Relaxed structures from a DFT study of a Si dangling bond (backed by two Si and one O) near the interface of SiO2 on Si(001)

They can include metastable forms and reference structures, such as a clean host or a free molecule. Learned potentials proposed many of the starting structures, and made any amorphous part.

A reaction's end (H8NO86Si166, net moment 1 μB), relaxed in r2SCAN:
261
Lattice="12.1738 0 0 0 12.1738 0 -0.3008 0.1299 29.8115" pbc="T T T"
O 5.97 6.075 0.091
Si 9.35 11.254 0.113
O 3.802 1.399 0.196
Si 2.455 8.957 0.402
Si 2.254 0.931 0.537
O 10.409 10.092 0.47
Si 4.482 5.56 0.636
Si 11.724 7.683 0.625
Si 7.105 10.573 0.627
Si 5.279 1.931 0.69
Si 11.9 3.913 0.725
Si 7.456 6.621 0.669
Si 9.552 3.29 0.885
O 9.875 0.313 1.004
Si 2.315 10.989 1.676
Si 3.512 7.346 1.819
Si 6.104 0.09 1.918
Si 1.109 2.441 1.944
Si 7.196 8.594 1.926
Si 10.902 9.436 1.917
Si 8.407 4.97 2.031
Si 12.096 5.873 1.974
Si 4.814 3.743 2.065
Si 9.654 1.403 2.212
Si 4.165 11.568 3.141
Si 5.318 8.015 3.235
Si 0.506 10.424 3.158
Si 2.911 3.147 3.31
Si 1.756 6.647 3.252
Si 9.032 9.099 3.324
Si 7.797 0.696 3.427
Si 11.573 1.791 3.444
Si 6.635 4.291 3.407
Si 10.242 5.561 3.381
Si 1.115 8.556 4.537
Si 3.536 1.227 4.559
Si 5.983 6.186 4.639
Si 4.743 9.81 4.624
Si 10.869 3.686 4.69
Si 2.355 4.924 4.718
Si 8.432 10.968 4.664
Si 12.115 12.117 4.718
Si 7.196 2.488 4.785
Si 9.642 7.35 4.754
Si 1.77 0.617 6.014
Si 5.322 1.84 6.017
Si 0.512 4.314 6.045
Si 4.191 5.536 6.035
Si 11.512 7.979 6.014
Si 2.921 9.163 5.967
Si 6.585 10.374 6.007
Si 10.251 11.564 6.043
Si 9.055 3.079 6.076
Si 7.79 6.742 6.056
Si 9.658 1.235 7.394
Si 1.132 2.462 7.365
Si 4.764 3.683 7.374
Si 8.418 4.91 7.409
Si 12.09 6.145 7.386
Si 3.556 7.362 7.371
Si 7.193 8.566 7.404
Si 10.868 9.762 7.416
Si 2.347 10.973 7.373
Si 5.975 12.2 7.373
Si 7.81 0.643 8.731
Si 11.482 1.864 8.742
Si 2.946 3.085 8.737
Si 10.259 5.529 8.745
Si 1.74 6.736 8.744
Si 4.16 11.579 8.742
Si 6.586 4.278 8.752
Si 5.376 7.944 8.763
Si 9.029 9.151 8.77
Si 0.522 10.401 8.754
Si -0.085 0.059 10.116
Si 3.549 1.251 10.09
Si 7.218 2.464 10.11
Si 10.885 3.701 10.102
Si 2.36 4.909 10.109
Si 5.973 6.098 10.129
Si 9.624 7.311 10.134
Si 1.113 8.558 10.093
Si 4.771 9.771 10.116
Si 8.42 11.002 10.1
Si 5.377 1.852 11.443
Si 2.938 9.143 11.447
Si 1.736 0.667 11.481
Si 9.047 3.109 11.456
Si 0.554 4.285 11.465
Si 4.158 5.5 11.518
Si 7.798 6.683 11.504
Si 11.468 7.932 11.453
Si 6.594 10.401 11.461
Si 10.246 11.63 11.45
Si 5.978 0.056 12.827
Si 9.668 1.304 12.81
Si 4.792 3.643 12.845
Si -0.041 6.111 12.804
Si 7.165 8.55 12.785
Si 10.817 9.771 12.769
Si 2.325 10.97 12.771
Si 1.178 2.493 12.888
Si 8.431 4.867 12.914
Si 3.526 7.352 12.857
Si 8.976 9.186 14.121
Si 0.487 10.321 14.091
Si 4.13 11.559 14.147
Si 7.814 0.762 14.153
Si 11.479 1.923 14.203
Si 10.345 5.517 14.176
Si 5.364 7.98 14.183
Si 3.039 3.017 14.293
Si 6.562 4.232 14.278
Si 1.729 6.697 14.253
Si 9.701 7.389 15.443
Si 8.314 11.062 15.415
Si -0.084 12.182 15.403
Si 5.97 6.162 15.505
Si 3.575 1.114 15.643
Si 10.92 3.729 15.629
Si 2.503 4.898 15.609
Si 1.05 8.546 15.562
Si 4.759 9.786 15.572
Si 7.141 2.394 15.745
Si 10.284 11.354 16.586
Si 7.931 6.581 16.675
Si 1.762 0.112 16.825
Si 2.813 9.368 16.838
Si 6.417 10.936 16.796
Si 8.881 3.569 16.858
Si 0.681 4.328 16.926
Si 11.253 8.428 16.875
Si 5.537 1.052 17.004
Si 4.299 5.583 17.035
O 8.282 5.061 17.198
O 10.733 9.941 17.256
O 2.292 10.832 17.363
O 0.409 5.783 17.614
H 4.784 4.371 17.765
O 7.836 7.617 17.938
O 1.181 0.763 18.221
H 9.714 1.052 18.207
O 1.02 3.354 18.207
O 3.046 8.441 18.188
O 6.936 10.182 18.19
N 10.024 12.246 18.24
O 9.266 3.059 18.4
O 11.333 7.84 18.403
Si 4.133 7.323 18.663
Si 11.707 6.34 18.845
Si 7.025 8.685 18.824
H 9.343 11.727 18.803
H 10.898 12.234 18.772
O 10.371 5.452 18.976
O 5.521 8.12 18.972
Si 1.561 2.095 19.052
Si 4.603 1.343 19.196
O 3.171 2.158 19.236
Si 9.659 4.14 19.575
O 4.344 12.017 19.808
O 3.709 6.746 20.148
O 5.603 2.149 20.194
O 0.397 6.319 20.19
O 7.839 8.825 20.216
O 8.369 4.613 20.392
O 0.765 1.981 20.464
O 10.733 3.411 20.504
H 2.135 11.021 20.575
O 6.056 5.725 20.78
Si 3.464 11.397 21.049
O 10.575 0.88 21.129
O 7.987 1.473 21.066
H 2.4 7.936 21.098
O 8.727 11.164 21.086
Si 11.526 2.216 21.21
Si 4.704 6.374 21.395
Si 6.534 2.042 21.51
Si 7.26 4.93 21.503
Si 8.117 9.716 21.535
Si 9.092 0.456 21.668
Si 0.52 6.942 21.672
O 4.197 10.103 21.684
O 1.709 8.029 21.763
O 11.305 7.669 22.049
O 6.727 3.527 22.119
O 3.342 0.366 22.193
O 5.095 7.716 22.197
O 3.998 5.265 22.329
O 6.717 9.869 22.31
O 9.198 9.079 22.527
O 5.857 1.08 22.634
Si 5.237 9.277 22.591
O 11.755 2.655 22.741
O 0.743 5.676 22.654
O 7.784 5.855 22.724
Si 4.327 1.148 23.204
O 3.899 2.7 23.152
O 9.957 4.583 23.205
Si 10.385 8.254 23.228
O 9.01 0.536 23.273
Si 3.865 4.244 23.581
Si 8.935 5.665 23.849
Si 10.978 3.523 23.873
O 9.718 7.054 24.094
Si 1.058 5.31 24.188
O 11.287 9.158 24.228
O 4.984 9.443 24.188
O 2.436 4.497 24.277
O 11.283 0.25 24.457
Si 9.832 0.939 24.606
O 4.233 0.463 24.673
O 5.028 4.518 24.678
O 10.065 2.529 24.756
O -0.109 4.328 24.755
O 1.13 6.671 25.034
O 1.685 12.003 24.953
O 4.796 7.06 25.114
O 8.347 5.128 25.243
Si 5.427 8.511 25.446
O 7.055 8.495 25.593
Si 0.211 12.17 25.604
Si 11.168 9.389 25.84
Si 3.075 12.284 25.754
O 9.044 0.44 25.894
Si 4.926 5.631 25.855
O 9.574 9.438 26.085
O -0.257 10.765 26.298
Si 1.107 7.385 26.485
O 2.251 8.53 26.495
O 0.303 1.334 26.553
O 11.852 8.146 26.637
Si 8.06 9.269 26.615
O 2.897 1.403 26.721
Si 7.727 5.085 26.734
O 3.645 5.273 26.749
O 6.257 5.755 26.749
O 3.304 11.009 26.713
O 7.434 10.753 26.804
O 4.809 8.977 26.871
O 7.441 3.56 27.167
Si 8.253 12.096 27.186
Si 3.315 9.485 27.252
Si 1.547 1.938 27.454
O 1.739 3.559 27.603
O 1.365 6.217 27.595
O 7.247 1.044 27.742
O 8.72 5.886 27.735
Si 2.461 5.016 27.811
O 8.159 8.475 28.014
Si 7.267 2.525 28.393
O 9.303 11.73 28.355
Si 8.73 7.154 28.785
O 3.011 9.392 28.837
O 1.259 1.215 28.874
H -0.174 4.28 29.127
O 5.874 2.622 29.227
H 6.025 10.491 29.189
O 8.546 2.804 29.332
O 3.156 5.16 29.265
O 10.262 7.427 29.306
O 0.661 8.463 29.798

A reaction's end (H8NO86Si166, net moment 1 μB), relaxed in HSE06:
261
Lattice="12.1738 0 0 0 12.1738 0 -0.3008 0.1299 29.8115" pbc="T T T"
O 0.974 8.327 0.034
O 5.986 6.082 0.128
Si 9.374 11.256 0.142
O 3.826 1.376 0.247
Si 2.467 8.948 0.428
O 10.438 10.109 0.516
Si 2.275 0.922 0.575
Si 4.497 5.562 0.648
Si 5.306 1.917 0.713
Si 7.472 6.624 0.693
Si 11.732 7.681 0.655
Si 7.133 10.567 0.658
Si 11.917 3.907 0.766
Si 9.571 3.294 0.926
O 9.877 0.325 1.025
Si 2.334 10.979 1.705
Si 3.528 7.341 1.841
Si 6.125 0.079 1.944
Si 10.921 9.433 1.949
Si 1.127 2.434 1.977
Si 12.11 5.871 2.003
Si 7.215 8.591 1.955
Si 4.832 3.739 2.073
Si 8.424 4.975 2.058
Si 9.668 1.401 2.24
Si 0.529 10.413 3.184
Si 4.186 11.557 3.16
Si 2.934 3.144 3.326
Si 1.775 6.64 3.273
Si 5.334 8.009 3.254
Si 9.05 9.091 3.349
Si 6.65 4.285 3.419
Si 10.259 5.558 3.403
Si 7.813 0.688 3.451
Si 11.592 1.779 3.465
Si 3.555 1.219 4.566
Si 6.001 6.178 4.648
Si 1.137 8.546 4.554
Si 4.762 9.803 4.64
Si 10.885 3.677 4.699
Si 2.375 4.917 4.731
Si 8.451 10.96 4.681
Si -0.041 12.105 4.735
Si 7.211 2.483 4.796
Si 9.663 7.343 4.774
Si 1.79 0.608 6.019
Si 5.338 1.831 6.022
Si 0.53 4.304 6.048
Si 4.212 5.528 6.043
Si 11.534 7.971 6.026
Si 2.94 9.154 5.978
Si 6.604 10.365 6.017
Si 9.073 3.071 6.08
Si 7.808 6.732 6.062
Si 10.268 11.554 6.054
Si 9.674 1.227 7.397
Si 1.149 2.452 7.363
Si 4.782 3.672 7.377
Si 8.436 4.9 7.41
Si -0.064 6.133 7.389
Si 3.577 7.352 7.378
Si 7.213 8.555 7.408
Si 10.886 9.753 7.421
Si 2.366 10.964 7.379
Si 5.993 12.193 7.377
Si 7.828 0.635 8.729
Si 11.5 1.856 8.735
Si 2.962 3.073 8.73
Si 6.606 4.263 8.748
Si 10.278 5.519 8.739
Si 1.762 6.723 8.74
Si 4.179 11.57 8.742
Si 5.399 7.933 8.762
Si 9.049 9.14 8.768
Si 0.538 10.393 8.751
Si -0.067 0.053 10.104
Si 3.568 1.243 10.081
Si 7.235 2.454 10.105
Si 10.902 3.69 10.093
Si 2.376 4.893 10.096
Si 5.99 6.081 10.117
Si 9.643 7.298 10.123
Si 1.132 8.546 10.079
Si 4.796 9.761 10.102
Si 8.439 10.994 10.091
Si 5.394 1.841 11.436
Si 9.067 3.097 11.449
Si 11.486 7.922 11.438
Si 2.96 9.132 11.422
Si 6.614 10.395 11.45
Si 10.266 11.625 11.436
Si 1.751 0.66 11.466
Si 0.572 4.272 11.454
Si 4.173 5.48 11.5
Si 7.82 6.661 11.485
Si 10.843 9.766 12.74
Si 2.354 10.96 12.74
Si 9.687 1.293 12.799
Si 4.801 3.63 12.839
Si -0.03 6.097 12.787
Si 3.533 7.332 12.822
Si 7.187 8.532 12.751
Si 5.998 12.222 12.817
Si 1.196 2.485 12.873
Si 8.446 4.853 12.902
Si 0.522 10.312 14.048
Si 7.836 0.754 14.137
Si 5.373 7.959 14.124
Si 8.994 9.182 14.069
Si 4.139 11.57 14.122
Si 11.503 1.9 14.18
Si 10.36 5.501 14.161
Si 1.743 6.684 14.223
Si 3.05 2.996 14.281
Si 6.579 4.21 14.262
Si 9.721 7.398 15.394
Si 8.344 11.04 15.372
Si -0.053 12.153 15.366
Si 5.977 6.156 15.462
Si 1.064 8.536 15.522
Si 4.76 9.759 15.49
Si 3.633 1.115 15.643
Si 10.94 3.704 15.611
Si 2.503 4.888 15.585
Si 7.153 2.387 15.736
Si 7.944 6.601 16.615
Si 10.303 11.409 16.584
Si 6.407 10.898 16.708
Si 1.806 0.101 16.777
Si 8.903 3.572 16.848
Si 11.265 8.444 16.835
Si 2.839 9.344 16.786
Si 0.689 4.309 16.919
Si 5.613 1.009 17.036
Si 4.31 5.565 16.991
O 8.311 5.08 17.084
O 10.748 9.949 17.173
O 2.341 10.813 17.287
O 0.367 5.745 17.612
H 4.799 4.339 17.688
H 8.571 0.4 17.943
O 7.852 7.613 17.891
O 3.09 8.414 18.126
O 6.858 10.125 18.104
O 1.274 0.746 18.177
O 1.072 3.327 18.166
O 9.24 3.156 18.405
O 11.356 7.851 18.353
N 7.737 0.671 18.461
Si 4.15 7.288 18.632
Si 11.699 6.361 18.838
Si 7.025 8.666 18.78
H 7.98 1.514 18.96
Si 1.591 2.068 19.029
O 10.341 5.524 19.037
O 5.547 8.048 18.958
H 7.583 12.109 19.138
Si 4.615 1.316 19.217
O 3.199 2.154 19.249
Si 9.662 4.18 19.598
O 4.333 12.004 19.85
O 3.713 6.713 20.112
O 5.63 2.097 20.227
O 0.413 6.365 20.166
O 7.836 8.863 20.163
O 0.764 1.958 20.421
O 10.756 3.413 20.466
O 8.379 4.606 20.455
H 2.126 11.013 20.627
O 6.072 5.75 20.796
H 2.407 7.985 21.069
O 8.642 11.192 21.133
Si 3.459 11.388 21.091
O 10.562 0.883 21.157
O 8.002 1.534 21.209
Si 11.526 2.2 21.167
Si 4.688 6.353 21.376
Si 7.25 4.937 21.536
Si 8.106 9.709 21.514
Si 6.518 2.054 21.574
Si 0.541 6.976 21.65
Si 9.098 0.453 21.709
O 1.719 8.071 21.733
O 4.2 10.096 21.716
O 6.662 3.556 22.142
O 11.33 7.684 22.052
O 3.347 0.342 22.25
O 5.015 7.686 22.214
O 3.997 5.218 22.288
O 6.714 9.771 22.312
O 9.216 9.071 22.473
O 0.788 5.713 22.628
Si 5.222 9.237 22.606
O 5.847 1.097 22.698
O 11.772 2.672 22.692
O 7.771 5.842 22.77
O 3.867 2.684 23.197
O 9.969 4.594 23.199
Si 10.387 8.264 23.209
O 9.049 0.477 23.32
Si 4.317 1.141 23.254
Si 3.868 4.24 23.57
Si 11.002 3.526 23.83
Si 8.954 5.666 23.86
O 9.719 7.066 24.074
Si 1.076 5.331 24.16
O 11.268 9.169 24.227
O 4.995 9.415 24.205
O 2.456 4.534 24.276
O 11.327 0.266 24.489
Si 9.871 0.941 24.621
O 4.242 0.466 24.727
O 10.097 2.534 24.723
O -0.087 4.338 24.707
O 5.038 4.53 24.655
O 1.14 6.682 25.023
O 1.707 11.996 25.007
O 4.803 7.055 25.166
O 8.407 5.13 25.273
Si 5.436 8.507 25.476
O 7.058 8.504 25.637
Si 0.231 12.162 25.643
Si 11.177 9.38 25.839
Si 3.091 12.282 25.807
O 9.104 0.472 25.937
Si 4.945 5.609 25.858
O 9.589 9.415 26.114
O -0.253 10.752 26.31
Si 1.127 7.381 26.475
O 2.264 8.529 26.515
O 0.323 1.313 26.61
O 11.873 8.138 26.628
Si 8.077 9.274 26.642
Si 7.761 5.078 26.747
O 6.283 5.721 26.739
O 2.914 1.397 26.776
O 3.685 5.215 26.766
O 7.478 10.769 26.821
O 3.313 11.011 26.769
O 4.815 8.984 26.895
O 7.485 3.558 27.201
Si 8.301 12.106 27.208
Si 3.322 9.481 27.278
Si 1.562 1.931 27.497
O 1.751 3.551 27.645
O 1.4 6.206 27.575
O 7.295 1.047 27.775
Si 2.487 5.006 27.817
O 8.726 5.896 27.763
O 8.173 8.486 28.046
Si 7.3 2.526 28.422
O 9.331 11.723 28.388
Si 8.74 7.162 28.805
O 1.278 1.22 28.923
O 3.017 9.375 28.864
H -0.162 4.269 29.167
H 6.051 10.482 29.224
O 5.904 2.602 29.255
O 3.173 5.181 29.274
O 10.266 7.428 29.345
O 8.564 2.82 29.375

A reaction's end (H8NO86Si166, net moment 1 μB), relaxed in HSE06:
261
Lattice="12.1738 0 0 0 12.1738 0 -0.3008 0.1299 29.8115" pbc="T T T"
O 0.974 8.327 0.032
O 5.985 6.078 0.13
Si 9.373 11.256 0.137
O 3.821 1.371 0.25
Si 2.467 8.951 0.422
O 10.436 10.108 0.514
Si 2.27 0.918 0.568
Si 4.494 5.557 0.646
Si 5.299 1.91 0.721
Si 7.468 6.624 0.7
Si 11.733 7.681 0.655
Si 7.132 10.566 0.656
Si 11.912 3.907 0.763
Si 9.567 3.291 0.927
O 9.875 0.323 1.024
Si 2.331 10.978 1.704
Si 3.526 7.34 1.836
Si 6.122 0.073 1.948
Si 10.919 9.433 1.947
Si 1.122 2.431 1.97
Si 12.108 5.87 2.002
Si 7.211 8.591 1.958
Si 4.827 3.736 2.075
Si 8.42 4.972 2.06
Si 9.665 1.398 2.24
Si 0.526 10.412 3.184
Si 4.181 11.553 3.162
Si 2.928 3.14 3.324
Si 1.774 6.639 3.27
Si 5.329 8.008 3.254
Si 9.049 9.09 3.349
Si 6.646 4.282 3.421
Si 10.256 5.556 3.403
Si 7.811 0.684 3.453
Si 11.59 1.777 3.462
Si 3.552 1.217 4.566
Si 5.997 6.177 4.648
Si 1.134 8.544 4.554
Si 4.756 9.799 4.641
Si 10.882 3.675 4.697
Si 2.371 4.914 4.728
Si 8.448 10.957 4.682
Si -0.043 12.105 4.734
Si 7.208 2.48 4.797
Si 9.66 7.341 4.775
Si 1.787 0.606 6.02
Si 5.335 1.829 6.023
Si 0.526 4.302 6.046
Si 4.207 5.525 6.041
Si 11.532 7.968 6.027
Si 2.935 9.151 5.981
Si 6.599 10.362 6.018
Si 9.071 3.069 6.079
Si 7.805 6.731 6.062
Si 10.267 11.553 6.052
Si 9.672 1.225 7.396
Si 1.146 2.451 7.361
Si 4.78 3.671 7.378
Si 8.434 4.898 7.409
Si -0.066 6.129 7.391
Si 3.57 7.346 7.378
Si 7.21 8.553 7.41
Si 10.885 9.753 7.419
Si 2.361 10.963 7.382
Si 5.987 12.19 7.378
Si 7.824 0.632 8.726
Si 11.499 1.853 8.733
Si 2.958 3.074 8.728
Si 6.606 4.264 8.748
Si 10.275 5.517 8.741
Si 1.758 6.718 8.746
Si 4.174 11.569 8.745
Si 5.392 7.927 8.76
Si 9.048 9.142 8.765
Si 0.535 10.391 8.755
Si -0.074 0.052 10.107
Si 3.556 1.246 10.081
Si 7.233 2.45 10.101
Si 10.901 3.685 10.092
Si 2.379 4.888 10.104
Si 5.994 6.082 10.12
Si 9.645 7.303 10.119
Si 1.125 8.542 10.083
Si 4.787 9.754 10.1
Si 8.436 10.993 10.091
Si 5.387 1.844 11.426
Si 9.065 3.09 11.444
Si 11.48 7.923 11.445
Si 2.954 9.126 11.424
Si 6.608 10.384 11.441
Si 10.259 11.626 11.442
Si 1.743 0.659 11.472
Si 0.57 4.267 11.455
Si 4.183 5.476 11.508
Si 7.822 6.679 11.484
Si 10.832 9.767 12.749
Si 2.335 10.952 12.741
Si 9.674 1.292 12.811
Si -0.026 6.093 12.786
Si 3.542 7.33 12.826
Si 7.196 8.543 12.767
Si 5.975 12.213 12.789
Si 1.177 2.48 12.884
Si 4.821 3.621 12.853
Si 8.46 4.861 12.878
Si 7.801 0.716 14.107
Si 10.362 5.492 14.15
Si 5.378 7.968 14.133
Si 8.991 9.205 14.1
Si 0.511 10.314 14.058
Si 4.131 11.549 14.109
Si 11.488 1.887 14.209
Si 6.618 4.24 14.246
Si 1.751 6.678 14.217
Si 3.045 3.006 14.275
Si 9.732 7.39 15.368
Si 8.358 11.067 15.427
Si -0.101 12.127 15.394
Si 5.987 6.16 15.468
Si 1.077 8.527 15.511
Si 4.774 9.772 15.511
Si 3.567 1.094 15.608
Si 10.912 3.709 15.622
Si 2.502 4.886 15.59
Si 7.289 2.186 15.93
Si 7.948 6.664 16.61
H 8.274 1.266 16.709
Si 6.408 10.932 16.749
Si 10.286 11.416 16.697
Si 1.764 0.081 16.785
Si 11.278 8.416 16.811
Si 2.841 9.341 16.787
Si 8.887 3.662 16.915
Si 0.677 4.306 16.917
Si 5.482 1.011 16.997
Si 4.315 5.563 16.994
O 10.74 9.904 17.114
O 8.323 5.172 17.152
O 2.325 10.803 17.291
O 0.399 5.742 17.622
H 4.802 4.337 17.692
O 7.861 7.737 17.833
N 10.105 0.244 18.049
O 3.095 8.412 18.127
O 1.255 0.728 18.197
O 1.048 3.307 18.153
O 6.829 10.206 18.174
O 11.385 7.85 18.339
H 9.222 0.361 18.515
O 9.205 3.214 18.454
Si 4.162 7.292 18.633
H 10.878 0.358 18.686
Si 11.737 6.372 18.846
Si 7.023 8.721 18.787
O 5.561 8.056 18.941
Si 1.575 2.065 19.031
O 10.386 5.536 19.064
Si 4.584 1.303 19.209
O 3.181 2.159 19.243
Si 9.676 4.213 19.638
O 4.291 11.996 19.837
O 3.732 6.72 20.114
O 5.617 2.09 20.18
O 0.463 6.398 20.166
O 7.835 8.859 20.173
O 0.76 1.964 20.429
O 10.765 3.431 20.499
O 8.425 4.686 20.508
H 2.103 10.993 20.648
O 6.08 5.742 20.818
O 7.988 1.459 21.096
H 2.406 8.037 21.109
Si 3.438 11.384 21.095
O 10.576 0.893 21.157
Si 11.531 2.214 21.191
O 8.722 11.155 21.168
Si 4.698 6.362 21.384
Si 6.532 2.017 21.509
Si 8.115 9.699 21.524
Si 7.257 4.931 21.562
Si 9.104 0.451 21.689
Si 0.556 6.981 21.663
O 4.193 10.102 21.725
O 1.727 8.082 21.785
O 6.701 3.51 22.099
O 11.33 7.667 22.055
O 3.331 0.355 22.236
O 5.033 7.699 22.212
O 3.996 5.234 22.298
O 6.714 9.803 22.306
O 9.183 9.008 22.495
O 5.846 1.076 22.643
O 0.797 5.706 22.627
Si 5.23 9.251 22.607
O 11.782 2.665 22.721
O 7.738 5.809 22.833
Si 4.327 1.142 23.226
O 3.894 2.689 23.179
O 9.959 4.567 23.215
Si 10.382 8.233 23.216
O 9.033 0.56 23.298
Si 3.876 4.241 23.568
Si 11.009 3.523 23.857
Si 8.952 5.64 23.887
O 9.734 7.031 24.092
Si 1.087 5.329 24.16
O 11.259 9.153 24.224
O 5.004 9.419 24.208
O 2.459 4.516 24.274
O 11.305 0.246 24.483
Si 9.862 0.95 24.62
O 4.244 0.466 24.702
O -0.082 4.351 24.719
O 5.045 4.53 24.654
O 10.126 2.533 24.772
O 1.163 6.683 25.017
O 1.701 11.996 24.983
O 4.803 7.056 25.169
O 8.429 5.106 25.308
Si 5.439 8.507 25.477
O 7.062 8.496 25.638
Si 0.226 12.153 25.626
Si 11.178 9.369 25.836
Si 3.089 12.282 25.779
O 9.078 0.46 25.92
Si 4.95 5.608 25.858
O 9.592 9.409 26.122
O -0.244 10.74 26.299
Si 1.135 7.376 26.471
O 2.268 8.527 26.517
O 0.322 1.302 26.596
O 11.877 8.128 26.623
Si 8.079 9.265 26.645
O 6.288 5.723 26.74
O 3.311 11.01 26.743
O 2.912 1.394 26.753
Si 7.759 5.067 26.768
O 3.691 5.208 26.765
O 7.476 10.757 26.829
O 4.818 8.988 26.896
O 7.466 3.55 27.215
Si 8.294 12.099 27.205
Si 3.323 9.486 27.272
Si 1.562 1.923 27.482
O 1.752 3.543 27.638
O 1.404 6.199 27.569
O 7.288 1.036 27.78
Si 2.49 4.997 27.812
O 8.72 5.878 27.792
O 8.171 8.474 28.048
Si 7.293 2.513 28.431
O 9.332 11.725 28.383
Si 8.739 7.157 28.817
O 1.282 1.21 28.91
O 3.014 9.391 28.858
H -0.168 4.27 29.164
H 6.046 10.479 29.225
O 5.899 2.59 29.265
O 3.173 5.172 29.272
O 10.267 7.426 29.348
O 8.559 2.809 29.38
